Relaxed surfaces of Ag2SnHgTe4 (I-4)

Miller indices refer to the conventional cell with roughly a = 6.5 Å, c = 12.7 Å. A slab's termination, or an adsorbate's site, needn't be the most stable one. Unless it was free, the lattice is the bulk crystal's, which may come from another functional.

A (101) slab (6 Ag, 3 Hg, 3 Sn and 12 Te atoms), relaxed in r2SCAN+rVV10 with the first 12 atoms held:
24
Lattice="6.46 0 0 -3.23 7.162 0 0 0 31.0007" pbc="T T F"
Hg 0 1.396 11.524
Te 1.587 6.383 12.269
Ag 3.23 4.249 12.966
Te 1.646 2.087 13.715
Ag 0 7.101 14.407
Te -1.587 4.954 15.097
Sn 0 2.792 15.849
Te 4.814 0.656 16.547
Hg 3.23 5.645 17.29
Te 1.587 3.47 18.035
Ag 3.23 1.335 18.731
Te -1.584 6.336 19.48
Te 1.055 5 7.607
Ag 3.117 6.467 8.348
Ag 2.847 3.556 8.992
Te 1.768 0.886 9.317
Sn -0.004 5.771 10.067
Te 4.822 3.618 10.791
Ag 0.188 4.36 20.312
Te 5.009 2.127 20.701
Sn 3.239 7.071 21.642
Hg 2.829 2.627 22.349
Te 1.556 5.072 22.56
Te 1.625 0.567 23.715

A (101) slab (12 Ag, 6 Hg, 6 Sn and 24 Te atoms), relaxed in r2SCAN+rVV10 with the first 26 atoms held:
48
Lattice="6.46 0 0 0 14.324 0 0 0 31.6971" pbc="T T F"
Hg 0 1.396 11.524
Hg 3.23 8.558 11.524
Te 1.587 6.383 12.269
Te 4.817 13.545 12.269
Ag 3.23 4.249 12.966
Ag 0 11.411 12.966
Te 1.646 2.087 13.715
Te 4.876 9.249 13.715
Ag 0 7.101 14.407
Ag 3.23 14.263 14.407
Te 4.873 4.954 15.097
Te 1.643 12.116 15.097
Sn 0 2.792 15.849
Sn 3.23 9.954 15.849
Te 4.814 0.656 16.547
Te 1.584 7.818 16.547
Hg 3.23 5.645 17.29
Hg 0 12.807 17.29
Te 1.587 3.47 18.035
Te 4.817 10.632 18.035
Ag 3.23 1.335 18.731
Ag 0 8.497 18.731
Te 4.876 6.336 19.48
Te 1.646 13.498 19.48
Ag 0 4.188 20.173
Ag 3.23 11.35 20.173
Te 1.247 5.112 7.712
Te 4.397 12.094 7.75
Ag 6.381 13.639 8.49
Ag 2.895 3.634 9.134
Ag 5.894 10.313 9.187
Te 4.718 7.844 9.262
Te 1.825 0.912 9.383
Sn 0.025 5.833 9.989
Sn 3.181 12.892 10.089
Te 1.555 10.735 10.817
Te 4.91 3.651 10.884
Te 4.869 2.018 20.83
Te 1.766 9.066 20.808
Sn 6.31 14.033 21.546
Sn 3.196 6.775 21.629
Te 5.157 11.634 22.283
Hg 2.678 2.464 22.413
Te 1.368 4.896 22.51
Hg 6.309 8.623 22.593
Ag 2.932 12.97 22.742
Te 1.312 0.463 23.804
Te 4.4 7.494 24.013

A (001) slab (4 Ag, 2 Hg, 2 Sn and 8 Te atoms), relaxed in r2SCAN+rVV10 with the first 6 atoms held:
16
Lattice="6.46 0 0 0 6.46 0 0 0 27.1846" pbc="T T F"
Te 1.584 1.643 11.987
Te 4.876 4.817 11.987
Hg 3.23 0 13.592
Ag 0 3.23 13.592
Te 4.873 1.646 15.197
Te 1.587 4.814 15.197
Hg 0 3.23 8.55
Te 4.558 1.417 8.687
Te 1.902 5.043 8.687
Ag 0 0 10.345
Sn 3.23 3.23 10.458
Sn 0 0 16.843
Ag 3.23 3.23 16.939
Ag 3.23 0 18.416
Te 1.335 1.804 18.432
Te 5.125 4.655 18.432

A (213) slab (10 Ag, 5 Hg, 5 Sn and 20 Te atoms), relaxed in r2SCAN+rVV10 with the first 14 atoms held:
40
Lattice="7.8567 0 0 2.6558 14.1987 0 0 0 26.0214" pbc="T T F"
Sn 5.201 7.844 11.05
Te 7.823 12.537 11.357
Hg 9.129 10.049 11.648
Te 1.226 0.49 11.983
Ag 5.201 12.253 12.245
Te 5.169 2.667 12.528
Ag 6.473 0.259 12.843
Te 1.275 4.92 13.113
Sn 2.545 2.463 13.441
Te 5.167 7.156 13.748
Hg 6.473 4.667 14.039
Te 9.083 9.308 14.374
Ag 2.545 6.872 14.637
Te 5.169 11.485 14.92
Te 6.782 11.918 6.872
Te 2.813 13.659 7.816
Te 4.094 1.773 8.396
Ag 4.62 11.691 8.506
Ag 7.104 9.928 8.57
Sn 8.048 13.542 8.729
Te 7.879 3.94 8.901
Hg 1.371 1.587 9.27
Te 4.044 6.054 9.318
Ag 5.372 3.686 9.932
Te 7.864 7.959 10.187
Ag 1.636 5.495 10.446
Te 3.932 10.319 10.726
Ag 6.492 8.991 15.373
Te 9.196 13.788 15.543
Hg 6.459 13.682 15.823
Sn 2.528 11.27 15.896
Te 2.62 1.937 16.226
Ag 7.777 1.808 16.458
Te 6.584 4.189 16.823
Ag 3.926 4.207 17.026
Te 2.352 6.318 17.359
Hg 3.986 8.457 18.098
Te 6.695 8.636 18.092
Te 2.434 10.736 18.533
Sn 7.692 6.041 18.771

A (123) slab (10 Ag, 5 Hg, 5 Sn and 20 Te atoms), relaxed in r2SCAN+rVV10 with the first 15 atoms held:
40
Lattice="7.8567 0 0 -2.6558 14.1987 0 0 0 26.0869" pbc="T T F"
Te -0.078 6.639 11.08
Ag 2.545 1.946 11.385
Te 3.816 4.399 11.713
Ag 3.818 13.94 11.983
Te -0.077 2.149 12.295
Sn -0.111 11.736 12.58
Te 1.208 14.175 12.842
Hg 3.818 9.531 13.178
Te 5.122 12.02 13.471
Ag -0.111 7.327 13.776
Te 1.16 9.781 14.104
Ag 3.818 5.123 14.374
Te 5.124 7.531 14.686
Sn -0.111 2.918 14.972
Te 1.208 5.358 15.234
Sn 5.222 1.077 7.188
Te 2.866 5.74 7.492
Te 6.31 3.633 7.914
Ag 1.151 3.719 7.86
Te 2.678 1.556 8.613
Hg -1.485 13.552 9.031
Te 3.649 13.51 9.246
Ag 2.501 11.102 9.624
Te -0.212 11.139 9.825
Sn 2.54 6.314 10.113
Ag -1.424 8.742 10.156
Te 3.762 8.842 10.417
Hg 6.454 4.061 10.651
Te 5.036 2.863 15.561
Hg 3.52 0.071 15.672
Ag 4.94 12.842 16.15
Te 1.068 1.055 16.639
Ag 1.032 10.72 16.74
Ag 5.287 4.995 17.081
Sn 4.995 8.679 17.25
Te 2.493 12.954 17.378
Hg 0.73 6.851 17.522
Te -1.537 11.019 17.737
Te 2.421 8.861 18.328
Te 6.157 6.724 18.884
